Relaxed surfaces of ZrYCu2As3 (R3m)

Miller indices refer to the conventional cell with roughly a = 4.0 Å, c = 28.6 Å. A slab's termination, or an adsorbate's site, needn't be the most stable one. Unless it was free, the lattice is the bulk crystal's, which may come from another functional.

A (0001) slab (6 As, 4 Cu, 2 Y and 2 Zr atoms), relaxed in r2SCAN with the first 6 atoms held:
14
Lattice="3.9964 0 0 -1.9982 3.461 0 0 0 32.8278" pbc="T T F"
Zr 1.998 1.154 13.298
As 0 2.307 14.83
Cu 0 0 15.495
Cu 0 2.307 17.333
As 0 0 17.964
Y 1.998 1.154 19.636
Cu 0 0 7.928
As 1.998 1.154 8.167
Y 0 2.307 9.925
As 0 0 11.734
As 0 2.307 21.406
Zr 0 0 22.953
Cu 0 2.307 24.633
As 1.998 1.154 24.655

A (01-15) slab (12 As, 8 Cu, 4 Y and 4 Zr atoms), relaxed in r2SCAN with the first 12 atoms held:
28
Lattice="3.9964 0 0 1.9982 11.271 0 0 0 26.1521" pbc="T T F"
As 3.996 0.298 11.275
Zr 3.996 9.662 11.481
As 1.998 7.727 11.672
Y 3.996 5.607 11.752
As 1.998 3.58 11.887
Cu 3.996 2.448 12.555
Cu 1.998 10.959 13.597
As 3.996 9.797 14.248
Zr 1.998 7.891 14.455
As 3.996 5.955 14.645
Y 1.998 3.836 14.725
As 3.996 1.809 14.861
As 1.998 1.876 8.121
Cu 3.996 3.037 8.516
As 3.996 9.447 8.639
Zr 3.996 0.092 8.707
As 3.996 5.418 8.778
Y 1.998 7.42 8.878
Cu 1.998 4.264 9.527
Cu 1.998 1.518 10.542
Cu 1.998 0.666 15.696
Cu 3.996 9.206 16.613
Zr 3.996 6.082 17.212
As 1.998 7.963 17.293
Y 3.996 2.135 17.654
As 1.998 4.275 17.691
Cu 1.998 10.31 17.721
As 1.998 0.153 18.098

A (01-18) slab (15 As, 10 Cu, 5 Y and 5 Zr atoms), relaxed in r2SCAN with the first 10 atoms held:
35
Lattice="3.9964 0 0 0 13.3769 0 0 0 26.4995" pbc="T T F"
Zr 0 8.141 11.112
As 1.998 10.046 11.334
As 0 13.11 12.661
Y 1.998 1.74 12.979
Cu 1.998 11.857 13.06
As 0 3.824 13.372
Cu 1.998 8.935 13.462
Zr 1.998 5.753 13.617
As 0 7.658 13.839
As 1.998 10.722 15.166
As 0 4.63 7.546
Y 1.998 6.554 8.043
Cu 1.998 3.586 8.207
As 0 8.582 8.304
As 0 12.261 8.567
Zr 1.998 10.399 8.779
Cu 1.998 13.286 9.177
As 1.998 2.107 10.055
Y 0 4.129 10.431
Cu 0 0.819 10.498
As 1.998 6.215 10.873
Cu 0 11.412 10.875
Y 0 12.715 15.456
Cu 0 9.423 15.735
As 1.998 1.463 15.798
Zr 0 3.437 16.103
Cu 0 6.704 16.058
As 1.998 5.347 16.376
Cu 1.998 7.424 17.5
As 0 8.45 18.008
Y 1.998 10.467 17.966
Cu 1.998 3.846 18.175
Zr 1.998 1.015 18.36
As 0 12.523 18.44
As 0 2.843 18.878

A (0 1 -1 11) slab (15 As, 10 Cu, 5 Y and 5 Zr atoms), relaxed in r2SCAN with the first 14 atoms held:
35
Lattice="3.9964 0 0 1.9982 15.9626 0 0 0 26.1053" pbc="T T F"
As 1.998 4.955 11.094
Zr 3.996 6.822 11.639
As 1.998 14.238 11.849
Cu 3.996 9.989 11.985
Cu 3.996 12.938 12.047
As 1.998 8.669 12.157
Y 1.998 0.207 12.478
As 3.996 2.204 13.194
Zr 1.998 4.071 13.738
As 3.996 11.487 13.948
Cu 1.998 7.237 14.085
Cu 1.998 10.187 14.147
As 3.996 5.917 14.256
Y 1.998 13.418 14.578
As 3.996 3.914 7.564
Cu 1.998 2.771 8.047
Y 1.998 5.737 8.357
As 3.996 7.702 8.939
As 1.998 0.985 9.603
Zr 1.998 9.436 9.702
As 3.996 11.286 9.862
Cu 1.998 15.89 10.188
Y 3.996 2.945 10.316
Cu 1.998 12.218 10.601
As 3.996 15.45 15.237
Cu 3.996 7.841 15.617
Cu 3.996 4.22 15.837
Zr 3.996 1.369 15.864
As 1.998 8.785 16.248
As 1.998 3.286 16.54
Y 3.996 10.745 16.64
As 1.998 12.704 17.467
Zr 3.996 14.561 17.693
Cu 1.998 1.421 17.948
As 3.996 0.322 18.5
